Relaxed surfaces of PbThSr2Ir8Ge2Si6 (P4/mmm)

Miller indices refer to the conventional cell with roughly a = 4.1 Å, c = 20.8 Å. A slab's termination, or an adsorbate's site, needn't be the most stable one. Unless it was free, the lattice is the bulk crystal's, which may come from another functional.

A (001) slab (4 Ge, 16 Ir, 2 Pb, 12 Si, 4 Sr and 2 Th atoms), relaxed in r2SCAN:
40
Lattice="5.8541 0 0 0 5.8541 0 0 0 36.4792" pbc="T T F"
Pb 0 0 8.151
Ge 2.927 0 9.201
Ge 0 2.927 9.201
Ir 1.453 1.453 10.571
Ir 4.401 1.453 10.571
Ir 1.453 4.401 10.571
Ir 4.401 4.401 10.571
Si 2.927 2.927 11.724
Si 0 0 11.782
Sr 2.927 0 13.138
Sr 0 2.927 13.138
Si 0 0 14.471
Si 2.927 2.927 14.465
Ir 1.464 1.464 15.732
Ir 4.39 1.464 15.732
Ir 1.464 4.39 15.732
Ir 4.39 4.39 15.732
Si 2.927 0 16.973
Si 0 2.927 16.973
Th 0 0 18.235
Th 2.927 2.927 18.244
Si 2.927 0 19.506
Si 0 2.927 19.506
Ir 1.463 1.463 20.747
Ir 4.392 1.463 20.747
Ir 1.463 4.392 20.747
Ir 4.392 4.392 20.747
Si 0 0 22.014
Si 2.927 2.927 22.008
Sr 2.927 0 23.342
Sr 0 2.927 23.342
Si 2.927 2.927 24.697
Si 0 0 24.755
Ir 1.474 1.474 25.908
Ir 4.38 1.474 25.908
Ir 1.474 4.38 25.908
Ir 4.38 4.38 25.908
Ge 2.927 0 27.279
Ge 0 2.927 27.279
Pb 2.927 2.927 28.329

A (101) slab (6 Ge, 24 Ir, 3 Pb, 18 Si, 6 Sr and 3 Th atoms), relaxed in r2SCAN with the first 24 atoms held:
60
Lattice="4.1395 0 0 0 21.266 0 0 0 28.2613" pbc="T T F"
Si 0 5.719 11.87
Ir 2.07 6.971 12.119
Ir 0 17.344 12.067
Ge 2.07 18.672 12.331
Th 0 9.424 12.606
Ge 2.07 0.177 12.881
Ir 0 1.505 13.144
Ir 2.07 11.878 13.093
Si 0 13.13 13.341
Sr 2.07 4.008 13.641
Si 0 15.785 13.868
Ir 0 6.568 14.149
Ir 2.07 16.941 14.097
Si 2.07 7.775 14.389
Pb 0 19.654 14.636
Si 2.07 10.267 14.883
Ir 0 11.475 15.123
Ir 2.07 1.102 15.174
Si 0 2.258 15.404
Sr 2.07 14.035 15.631
Si 0 4.913 15.931
Ir 0 16.538 16.127
Ir 2.07 6.165 16.179
Ge 2.07 17.866 16.391
Si 0 7.249 7.654
Ir 2.07 8.099 8.209
Th 0 10.336 8.262
Ge 2.07 1.603 8.401
Si 0 13.426 8.891
Ir 2.07 12.403 9.071
Ir 0 1.808 9.318
Sr 2.07 4.843 9.309
Pb 0 20.057 9.484
Si 0 17.106 9.675
Ir 0 7.457 10.143
Ir 2.07 18.108 10.056
Si 2.07 8.6 10.435
Si 2.07 11.023 10.909
Ir 0 12.17 11.081
Ir 2.07 1.942 11.165
Sr 2.07 14.909 11.202
Si 0 3.044 11.334
Ge 2.07 20.485 16.774
Th 0 8.578 16.92
Ir 0 0.587 17.133
Ir 2.07 11.146 17.103
Si 0 12.337 17.377
Si 0 14.985 17.915
Sr 2.07 3.145 18.043
Ir 0 5.933 18.061
Ir 2.07 16.094 18.121
Si 2.07 6.808 18.626
Ir 0 10.59 18.955
Ir 2.07 20.969 19.078
Si 2.07 9.591 19.168
Si 0 0.694 19.5
Pb 0 19.024 19.711
Sr 2.07 13.113 19.8
Ir 0 16.082 20.003
Ge 2.07 16.233 20.928

A (113) slab (8 Ge, 32 Ir, 4 Pb, 24 Si, 8 Sr and 4 Th atoms), relaxed in r2SCAN with the first 32 atoms held:
80
Lattice="5.8541 0 0 2.927 22.6322 0 0 0 26.842" pbc="T T F"
Ir 4.391 13.836 11.331
Ir 7.318 13.836 11.331
Ge 2.927 18.255 11.604
Sr 5.854 10.917 11.69
Si 2.927 3.899 11.912
Ir 1.464 7.943 12.026
Ir 4.391 7.943 12.026
Si 2.927 12.182 12.223
Th 5.854 5.07 12.405
Si 5.854 20.59 12.586
Ir 1.464 2.196 12.783
Ir 4.391 2.196 12.783
Si 2.927 6.241 12.897
Sr 2.927 21.855 13.119
Ge 5.854 14.517 13.205
Ir 4.391 18.936 13.478
Ir 7.318 18.936 13.478
Si 2.927 0.452 13.636
Pb 2.927 15.818 13.753
Si 5.854 8.552 13.87
Ir 4.391 12.701 14.029
Ir 7.318 12.701 14.029
Ge 5.854 17.12 14.301
Sr 2.927 9.781 14.388
Si 5.854 2.763 14.609
Ir 1.464 6.808 14.724
Ir 4.391 6.808 14.724
Si 5.854 11.047 14.921
Th 2.927 3.934 15.102
Si 2.927 19.454 15.284
Ir 1.464 1.061 15.481
Ir 4.391 1.061 15.481
Pb 2.927 15.512 6.491
Ge 5.855 16.859 7.842
Si 5.854 10.814 8.559
Sr 2.927 12.178 8.702
Ir 4.434 15.14 8.723
Ir 7.275 15.14 8.723
Ge 5.854 19.635 8.837
Si 5.854 5.196 9.149
Ir 1.458 9.234 9.462
Ir 4.396 9.233 9.461
Si 5.854 13.402 9.485
Th 2.926 6.389 9.589
Si 2.927 21.72 9.995
Sr 2.927 0.541 10.141
Ir 1.393 3.621 10.198
Ir 4.46 3.621 10.197
Si 5.854 7.511 10.151
Ge 2.927 15.692 10.519
Ir 4.392 20.105 10.752
Ir 7.315 20.105 10.752
Si 5.854 1.754 10.891
Pb 5.854 17.287 10.997
Si 2.927 9.73 11.198
Si 5.854 5.088 15.557
Sr 5.854 20.667 15.809
Ge 2.927 13.355 15.929
Ir 4.374 17.779 16.145
Ir 7.334 17.779 16.145
Si 2.927 21.899 16.314
Si 2.927 7.196 16.612
Ir 4.491 11.674 16.74
Ir 7.217 11.674 16.739
Ge 2.927 15.776 16.701
Ir 1.506 5.38 17.306
Ir 4.348 5.379 17.307
Si 2.927 1.497 17.355
Sr 5.854 8.552 17.356
Si 2.926 10.212 17.581
Th 5.855 2.566 17.932
Si 5.854 18.03 18.002
Ir 4.398 22.407 18.05
Ir 7.309 22.406 18.049
Pb 5.854 13.934 18.23
Si 2.927 3.82 18.337
Ir 4.357 16.312 18.496
Ir 7.351 16.312 18.495
Sr 2.927 19.357 18.802
Si 5.853 20.857 18.982

A (001) slab (2 Ge, 8 Ir, 1 Pb, 6 Si, 2 Sr and 1 Th atoms), relaxed in r2SCAN with the first 10 atoms held:
20
Lattice="4.1395 0 0 0 4.1395 0 0 0 35.067" pbc="T T F"
Sr 2.07 2.07 13.128
Si 0 0 14.462
Ir 2.07 0 15.738
Ir 0 2.07 15.738
Si 2.07 2.07 16.969
Th 0 0 18.24
Si 2.07 2.07 19.51
Ir 2.07 0 20.741
Ir 0 2.07 20.741
Si 0 0 22.018
Pb 0 0 8.11
Ge 2.07 2.07 9.084
Ir 2.07 0 10.527
Ir 0 2.07 10.527
Si 0 0 11.732
Sr 2.07 2.07 23.345
Si 0 0 24.711
Ir 2.07 0 25.857
Ir 0 2.07 25.857
Ge 2.07 2.07 27.181

A (102) slab (6 Ge, 24 Ir, 3 Pb, 18 Si, 6 Sr and 3 Th atoms), relaxed in r2SCAN:
60
Lattice="4.1395 0 0 0 22.4421 0 0 0 26.2256" pbc="T T F"
Ge 2.07 22.309 7.492
Si 2.07 10.885 7.692
Si 0 5.46 7.823
Si 0 16.531 7.92
Pb 0 19.423 8.234
Ir 0 22.293 8.433
Ir 2.07 6.184 8.545
Ir 0 11.143 8.453
Ir 2.07 17.425 8.523
Sr 2.07 13.911 8.892
Sr 2.07 2.791 8.969
Th 0 8.325 9.03
Ir 0 5.2 10.317
Ir 2.07 10.573 10.31
Ir 0 16.168 10.262
Ir 2.07 21.989 10.289
Si 0 0.591 10.673
Si 2.07 6.274 10.841
Si 0 11.717 10.757
Ge 2.07 17.44 10.878
Si 0 3.139 11.631
Si 0 14.181 11.622
Si 2.07 8.669 11.712
Ge 2.07 19.999 11.704
Ir 2.07 4.275 12.128
Ir 2.07 15.262 12.061
Ir 0 9.752 12.192
Ir 0 21.185 12.221
Sr 2.07 1.104 13.079
Th 0 6.64 13.113
Sr 2.07 12.176 13.147
Pb 0 17.861 13.113
Ir 0 3.527 14.033
Ir 0 14.537 14.005
Ir 2.07 9.005 14.097
Ir 2.07 20.46 14.165
Si 2.07 4.611 14.513
Ge 2.07 15.723 14.522
Si 0 10.141 14.595
Si 0 21.54 14.603
Ge 2.07 18.282 15.348
Si 2.07 7.006 15.385
Si 0 1.563 15.469
Si 0 12.689 15.552
Ir 2.07 2.707 15.916
Ir 0 8.079 15.908
Ir 2.07 13.733 15.936
Ir 0 19.554 15.963
Th 0 4.955 17.196
Sr 2.07 10.488 17.257
Sr 2.07 21.811 17.333
Ir 2.07 7.096 17.681
Ir 2.07 18.297 17.703
Ir 0 2.137 17.773
Ir 0 13.429 17.792
Pb 0 16.298 17.992
Si 0 19.191 18.306
Si 0 7.82 18.402
Si 2.07 2.395 18.534
Ge 2.07 13.413 18.734

A (100) slab (6 Ge, 24 Ir, 3 Pb, 18 Si, 6 Sr and 3 Th atoms), relaxed in r2SCAN with the first 20 atoms held:
60
Lattice="4.1395 0 0 0 20.8592 0 0 0 25.9686" pbc="T T F"
Pb 0 0 11.949
Ir 2.07 2.766 11.949
Si 0 3.945 11.949
Si 0 6.652 11.949
Ir 2.07 7.928 11.949
Th 0 10.43 11.949
Ir 2.07 12.931 11.949
Si 0 14.208 11.949
Si 0 16.914 11.949
Ir 2.07 18.093 11.949
Ge 2.07 1.412 14.019
Ir 0 2.766 14.019
Sr 2.07 5.318 14.019
Ir 0 7.928 14.019
Si 2.07 9.159 14.019
Si 2.07 11.7 14.019
Ir 0 12.931 14.019
Sr 2.07 15.541 14.019
Ir 0 18.093 14.019
Ge 2.07 19.447 14.019
Pb 0 0 7.034
Si 0 7.277 7.523
Th 0 10.43 7.514
Si 0 13.582 7.523
Si 0 3.178 7.59
Si 0 17.681 7.59
Ir 2.07 2.21 7.87
Ir 2.07 8.232 7.899
Ir 2.07 12.628 7.899
Ir 2.07 18.649 7.87
Sr 2.07 5.248 9.456
Sr 2.07 15.611 9.456
Ir 0 2.619 9.926
Ir 0 8.024 9.917
Ir 0 12.835 9.917
Ir 0 18.24 9.926
Ge 2.07 1.262 10.017
Si 2.07 9.192 9.979
Si 2.07 11.668 9.979
Ge 2.07 19.597 10.017
Ir 2.07 7.851 16.025
Ir 2.07 13.008 16.025
Ir 2.07 2.785 16.083
Si 0 3.951 16.072
Si 0 6.622 16.06
Si 0 14.237 16.06
Si 0 16.908 16.072
Ir 2.07 18.074 16.083
Th 0 10.43 16.337
Pb 0 0 16.477
Ir 0 8.038 17.941
Ir 0 12.822 17.941
Ir 0 2.633 17.99
Ir 0 18.226 17.99
Si 2.07 8.989 18.313
Si 2.07 11.871 18.313
Sr 2.07 5.252 18.358
Sr 2.07 15.608 18.358
Ge 2.07 1.632 18.574
Ge 2.07 19.227 18.574

A (201) slab (10 Ge, 40 Ir, 5 Pb, 30 Si, 10 Sr and 5 Th atoms), relaxed in r2SCAN with the first 38 atoms held:
100
Lattice="4.1395 0 0 0 41.9233 0 0 0 25.7786" pbc="T T F"
Si 2.07 11.438 11.025
Ir 0 12.664 11.146
Ir 2.07 33.625 11.146
Si 0 34.895 11.272
Sr 2.07 15.261 11.404
Si 0 37.589 11.54
Ir 0 17.8 11.656
Ir 2.07 38.762 11.656
Ge 2.07 19.148 11.79
Pb 0 41.515 11.929
Ge 2.07 21.958 12.069
Ir 2.07 2.344 12.202
Ir 0 23.306 12.202
Si 0 3.517 12.319
Sr 2.07 25.845 12.454
Si 0 6.21 12.586
Ir 2.07 7.48 12.712
Ir 0 28.442 12.712
Si 2.07 29.667 12.834
Th 0 9.97 12.959
Si 2.07 32.196 13.084
Ir 2.07 12.459 13.206
Ir 0 33.421 13.206
Si 0 13.729 13.332
Sr 2.07 36.018 13.464
Si 0 16.423 13.599
Ir 2.07 17.596 13.716
Ir 0 38.557 13.716
Ge 2.07 39.905 13.849
Pb 0 20.349 13.989
Ge 2.07 0.792 14.128
Ir 0 2.14 14.262
Ir 2.07 23.101 14.262
Si 0 24.274 14.378
Sr 2.07 4.679 14.514
Si 0 26.968 14.646
Ir 0 7.276 14.772
Ir 2.07 28.238 14.772
Pb 0 1.156 6.777
Ge 2.07 23.138 7.497
Si 0 3.608 8.11
Ir 2.07 2.548 8.169
Sr 2.07 26.403 8.158
Si 0 7.567 8.252
Ir 0 23.639 8.329
Th 0 10.751 8.524
Pb 0 19.476 8.537
Si 2.07 29.948 8.521
Ir 2.07 8.482 8.695
Ir 0 28.964 8.817
Si 2.07 32.755 8.782
Si 0 13.999 9.016
Ir 2.07 12.871 9.199
Ir 0 33.701 9.239
Sr 2.07 36.514 9.185
Ge 2.07 40.235 9.328
Si 0 16.784 9.437
Ir 2.07 17.926 9.683
Ir 0 39.221 9.859
Ge 2.07 1.041 10.032
Sr 2.07 5.237 10.019
Ir 0 2.45 10.19
Ir 2.07 23.617 10.174
Si 0 24.757 10.35
Si 0 27.385 10.567
Ir 0 7.834 10.703
Ir 2.07 28.589 10.706
Th 0 31.159 10.671
Si 2.07 8.999 10.901
Si 2.07 8.456 14.838
Si 2.07 10.923 15.004
Ir 0 12.085 15.208
Th 0 30.708 15.242
Ir 2.07 33.275 15.213
Si 0 34.479 15.351
Si 0 37.107 15.569
Ir 0 17.458 15.737
Ir 2.07 38.244 15.742
Sr 2.07 14.673 15.847
Ge 2.07 18.867 15.934
Ir 0 22.651 16.056
Ir 2.07 2.006 16.238
Si 0 3.147 16.483
Ge 2.07 21.639 16.584
Ir 2.07 7.078 16.712
Sr 2.07 25.346 16.738
Ir 0 28.165 16.678
Si 0 5.956 16.912
Si 2.07 29.114 17.133
Ir 0 32.899 17.101
Ir 2.07 11.461 17.207
Pb 0 0.446 17.369
Th 0 9.206 17.371
Si 2.07 31.914 17.395
Ir 0 38.234 17.587
Si 0 12.388 17.663
Ir 2.07 17.185 17.652
Sr 2.07 35.47 17.758
Si 0 16.312 17.864
Ge 2.07 38.736 18.417

A (111) slab (8 Ge, 32 Ir, 4 Pb, 24 Si, 8 Sr and 4 Th atoms), relaxed in r2SCAN with the first 32 atoms held:
80
Lattice="5.8541 0 0 2.927 21.0636 0 0 0 28.3351" pbc="T T F"
Ir 4.391 16.9 11.97
Ir 7.318 16.9 11.97
Si 5.854 7.85 12.178
Th 2.927 9.108 12.354
Si 5.854 10.366 12.531
Ir 1.464 1.316 12.739
Ir 4.391 1.316 12.739
Si 2.927 12.849 12.879
Sr 5.854 14.17 13.065
Si 2.927 15.53 13.255
Ir 1.464 6.427 13.456
Ir 4.391 6.427 13.456
Ge 5.854 18.038 13.607
Pb 2.927 19.437 13.804
Ge 5.854 20.835 14
Ir 4.391 11.382 14.151
Ir 7.318 11.382 14.151
Si 5.854 2.28 14.352
Sr 2.927 3.639 14.543
Si 5.854 4.96 14.728
Ir 4.391 16.494 14.868
Ir 7.318 16.494 14.868
Si 2.927 7.443 15.076
Th 5.854 8.701 15.253
Si 2.927 9.959 15.429
Ir 1.464 0.909 15.637
Ir 4.391 0.909 15.637
Si 5.854 12.443 15.778
Sr 2.927 13.763 15.963
Si 5.854 15.123 16.154
Ir 1.464 6.021 16.355
Ir 4.391 6.021 16.355
Ge 5.855 18.966 7.683
Pb 2.927 20.271 7.807
Ge 2.927 0.51 8.028
Ir 4.389 11.995 8.496
Ir 7.317 11.994 8.495
Si 2.925 8.334 9.204
Ir 4.405 17.741 9.179
Ir 7.304 17.74 9.179
Th 5.853 9.703 9.251
Si 2.926 10.723 9.719
Sr 2.927 14.731 9.722
Ir 1.477 1.26 9.816
Ir 4.378 1.26 9.816
Si 5.854 13.18 9.908
Si 5.854 16.181 10.232
Ir 1.506 7.096 10.59
Ir 4.347 7.098 10.59
Pb 5.854 19.862 10.766
Ge 2.927 18.544 10.859
Ge 5.854 0.036 11.223
Sr 5.854 4.048 11.15
Si 2.927 2.466 11.256
Ir 4.391 11.805 11.312
Ir 7.316 11.806 11.312
Si 2.928 5.533 11.732
Ge 2.927 17.706 16.527
Ge 2.927 20.332 16.863
Ir 4.394 10.967 17.08
Ir 7.314 10.967 17.081
Si 2.927 1.822 17.262
Sr 5.855 3.162 17.493
Si 2.927 4.536 17.621
Ir 4.44 16.191 17.723
Ir 7.268 16.191 17.723
Si 5.854 7.014 17.992
Th 2.927 8.172 18.288
Si 5.854 9.483 18.273
Pb 5.853 18.65 18.396
Ir 1.56 0.298 18.454
Ir 4.296 0.301 18.455
Si 2.927 12.07 18.541
Si 2.927 14.94 18.917
Sr 5.854 13.426 19.003
Ir 1.473 5.547 19.154
Ir 4.382 5.546 19.154
Si 5.857 1.024 19.974
Sr 2.928 2.718 20.438
Si 5.855 4.406 20.504

A (113) slab (8 Ge, 32 Ir, 4 Pb, 24 Si, 8 Sr and 4 Th atoms), relaxed in r2SCAN with the first 30 atoms held:
80
Lattice="5.8541 0 0 2.927 22.6322 0 0 0 26.294" pbc="T T F"
Sr 5.854 15.459 11.142
Si 2.927 8.442 11.364
Ir 4.391 12.486 11.478
Ir 7.318 12.486 11.478
Si 2.927 16.725 11.675
Th 5.854 9.613 11.857
Si 2.927 2.5 12.038
Ir 1.464 6.739 12.235
Ir 4.391 6.739 12.235
Si 2.927 10.783 12.349
Sr 5.854 3.766 12.571
Ge 5.854 19.059 12.658
Ir 1.464 0.846 12.93
Ir 4.391 0.846 12.93
Si 2.927 4.995 13.089
Pb 2.927 20.361 13.205
Si 5.854 13.095 13.322
Ir 4.391 17.243 13.481
Ir 7.318 17.243 13.481
Sr 2.927 14.324 13.84
Ge 5.854 21.662 13.753
Si 5.854 7.306 14.061
Ir 4.391 11.35 14.176
Ir 7.318 11.35 14.176
Si 5.854 15.589 14.373
Th 2.927 8.477 14.554
Si 5.854 1.365 14.736
Ir 1.464 5.603 14.933
Ir 4.391 5.603 14.933
Si 5.854 9.648 15.047
Pb 2.927 20.306 6.279
Si 5.854 15.366 8.009
Sr 2.927 16.8 8.112
Ge 2.926 1.788 8.311
Ir 4.583 19.671 8.31
Ir 7.125 19.67 8.309
Si 5.855 9.749 8.576
Ir 4.394 13.784 8.92
Ir 7.313 13.783 8.92
Th 2.926 10.926 9.035
Si 5.854 17.8 9.005
Si 5.854 3.785 9.456
Sr 2.927 5.189 9.565
Ir 4.465 8.181 9.65
Si 5.854 12.059 9.603
Ir 1.389 8.18 9.65
Ge 2.927 20.238 9.982
Pb 5.854 21.773 10.142
Ir 1.453 2.144 10.197
Ir 4.4 2.143 10.196
Si 5.854 6.303 10.341
Si 2.927 14.278 10.656
Ir 4.376 18.367 10.802
Ir 7.332 18.367 10.802
Ge 5.854 0.276 10.968
Sr 2.927 2.615 15.231
Ge 2.927 17.899 15.405
Ir 4.393 22.362 15.619
Ir 7.315 22.362 15.619
Si 5.854 3.821 15.757
Si 2.928 11.817 16.072
Ir 4.362 16.045 16.167
Ir 7.346 16.045 16.166
Ge 2.927 20.4 16.331
Si 2.927 6.069 16.797
Ir 1.535 9.944 16.76
Ir 4.319 9.943 16.76
Sr 5.854 12.998 16.842
Si 2.927 14.417 16.998
Th 5.855 7.196 17.365
Si 2.927 0.19 17.471
Ir 1.467 4.349 17.489
Ir 4.387 4.349 17.49
Ge 5.855 16.978 17.741
Si 2.927 8.377 17.823
Ir 4.232 21.262 18.149
Ir 7.475 21.262 18.149
Sr 5.854 1.487 18.39
Si 2.927 2.784 18.389
Pb 5.853 19.493 19.347

A (201) slab (10 Ge, 40 Ir, 5 Pb, 30 Si, 10 Sr and 5 Th atoms), relaxed in r2SCAN with the first 38 atoms held:
100
Lattice="4.1395 0 0 0 41.9233 0 0 0 25.9181" pbc="T T F"
Si 0 34.895 10.999
Sr 2.07 15.261 11.131
Si 0 37.589 11.267
Ir 0 17.8 11.383
Ir 2.07 38.762 11.383
Ge 2.07 19.148 11.517
Pb 0 41.515 11.656
Ge 2.07 21.958 11.796
Ir 2.07 2.344 11.929
Ir 0 23.306 11.929
Si 0 3.517 12.046
Sr 2.07 25.845 12.181
Si 0 6.21 12.313
Ir 2.07 7.48 12.439
Ir 0 28.442 12.439
Si 2.07 29.667 12.56
Th 0 9.97 12.686
Si 2.07 32.196 12.811
Ir 2.07 12.459 12.933
Ir 0 33.421 12.933
Si 0 13.729 13.059
Sr 2.07 36.018 13.191
Si 0 16.423 13.326
Ir 2.07 17.596 13.443
Ir 0 38.557 13.443
Ge 2.07 39.905 13.576
Pb 0 20.349 13.716
Ge 2.07 0.792 13.855
Ir 0 2.14 13.989
Ir 2.07 23.101 13.989
Si 0 24.274 14.105
Sr 2.07 4.679 14.241
Si 0 26.968 14.372
Ir 0 7.276 14.498
Ir 2.07 28.238 14.498
Si 2.07 8.501 14.62
Th 0 30.727 14.745
Si 2.07 11.03 14.871
Si 0 3.346 7.526
Si 0 7.671 7.964
Ir 2.07 2.823 8.103
Sr 2.07 26.467 8.062
Pb 0 19.396 8.247
Si 2.07 29.956 8.23
Th 0 10.818 8.25
Ir 2.07 8.582 8.427
Ir 0 28.979 8.535
Si 2.07 32.815 8.51
Si 0 14.005 8.783
Sr 2.07 36.521 8.915
Ir 2.07 12.888 8.975
Ir 0 33.715 8.977
Ge 2.07 40.247 9.075
Si 0 16.75 9.181
Ir 2.07 17.889 9.423
Ir 0 39.2 9.576
Ge 2.07 1.046 9.724
Sr 2.07 5.258 9.752
Ir 0 2.399 9.932
Si 0 24.719 9.941
Ir 2.07 23.697 10.005
Si 0 27.395 10.287
Ir 0 7.852 10.415
Ir 2.07 28.613 10.438
Th 0 31.188 10.358
Si 2.07 9.007 10.652
Si 2.07 11.453 10.818
Ir 0 12.6 10.918
Ir 2.07 33.68 10.928
Ir 2.07 33.268 14.928
Ir 0 12.163 14.987
Si 0 34.479 15.079
Ir 0 17.511 15.446
Si 0 37.104 15.352
Ir 2.07 38.302 15.521
Sr 2.07 14.739 15.647
Ge 2.07 18.926 15.593
Ir 0 22.657 15.802
Ir 2.07 2.026 15.959
Si 0 3.134 16.211
Ge 2.07 21.652 16.321
Pb 0 40.531 16.262
Ir 0 28.193 16.382
Ir 2.07 7.086 16.45
Sr 2.07 25.326 16.456
Si 0 5.957 16.642
Si 2.07 29.188 16.792
Ir 0 32.839 16.779
Ir 2.07 11.534 17.049
Si 2.07 31.83 17.032
Th 0 9.217 17.12
Ir 0 1.098 17.471
Si 0 12.436 17.472
Ir 2.07 17.449 17.473
Sr 2.07 35.309 17.52
Ir 0 38.033 17.508
Si 0 16.39 17.552
Ge 2.07 0.739 18.343
Ge 2.07 38.365 18.408
Pb 0 18.894 18.809

A (112) slab (8 Ge, 32 Ir, 4 Pb, 24 Si, 8 Sr and 4 Th atoms), relaxed in r2SCAN with the first 36 atoms held:
80
Lattice="5.8541 0 0 0 21.6651 0 0 0 29.0716" pbc="T T F"
Si 2.927 11.306 12.031
Si 0 0.635 12.076
Sr 2.927 1.957 12.447
Sr 0 12.59 12.391
Si 0 3.241 12.807
Si 2.927 13.912 12.762
Ir 1.464 9.682 13.095
Ir 4.391 9.682 13.095
Ir 1.464 20.77 13.166
Ir 4.391 20.77 13.166
Ge 0 16.351 13.446
Si 2.927 5.655 13.485
Th 0 6.878 13.828
Pb 2.927 17.711 13.828
Si 2.927 8.101 14.171
Ge 0 19.07 14.209
Ir 1.464 14.652 14.489
Ir 4.391 14.652 14.489
Ir 1.464 4.074 14.561
Ir 4.391 4.074 14.561
Si 0 10.515 14.849
Si 2.927 21.509 14.894
Sr 2.927 11.799 15.209
Sr 0 1.166 15.265
Si 2.927 2.45 15.625
Si 0 13.121 15.58
Ir 1.464 8.891 15.913
Ir 4.391 8.891 15.913
Ir 1.464 19.979 15.985
Ir 4.391 19.979 15.985
Si 0 4.864 16.303
Ge 2.927 15.56 16.264
Th 2.927 6.087 16.646
Pb 0 16.92 16.646
Si 0 7.31 16.989
Ge 2.927 18.279 17.028
Ge 0 18.198 7.784
Pb 2.927 19.388 8.039
Ge 0 20.765 8.515
Ir 1.446 16.707 9.04
Ir 4.408 16.707 9.04
Si 0 11.963 9.227
Sr 2.927 13.545 9.254
Si 0 15.006 9.838
Ir 1.463 10.577 10.367
Ir 4.391 10.577 10.367
Ir 1.444 21.259 10.393
Ir 4.41 21.259 10.393
Si 0 6.534 10.653
Ge 2.927 17.22 10.824
Th 2.927 7.796 10.897
Pb 0 18.618 10.896
Si 0 8.978 11.297
Ge 2.927 19.743 11.467
Ir 1.46 15.417 11.672
Ir 4.395 15.417 11.672
Ir 1.391 5.087 11.858
Ir 4.463 5.087 11.858
Ir 1.421 13.831 17.249
Ir 4.433 13.831 17.249
Ir 1.469 3.327 17.356
Ir 4.386 3.327 17.356
Si 2.927 9.595 17.731
Si 0 20.79 17.695
Sr 2.927 0.372 18.022
Sr 0 10.952 18.324
Si 2.927 12.435 18.28
Si 0 1.667 18.403
Ir 1.525 7.835 18.65
Ir 4.329 7.835 18.65
Ir 1.427 19.308 18.758
Ir 4.427 19.308 18.758
Si 2.927 3.977 19.178
Th 0 5.126 19.581
Si 2.927 6.41 19.872
Ir 1.474 2.351 20.064
Ir 4.38 2.351 20.064
Si 2.927 19.957 20.382
Si 2.927 0.88 21.135
Sr 0 21.157 21.079
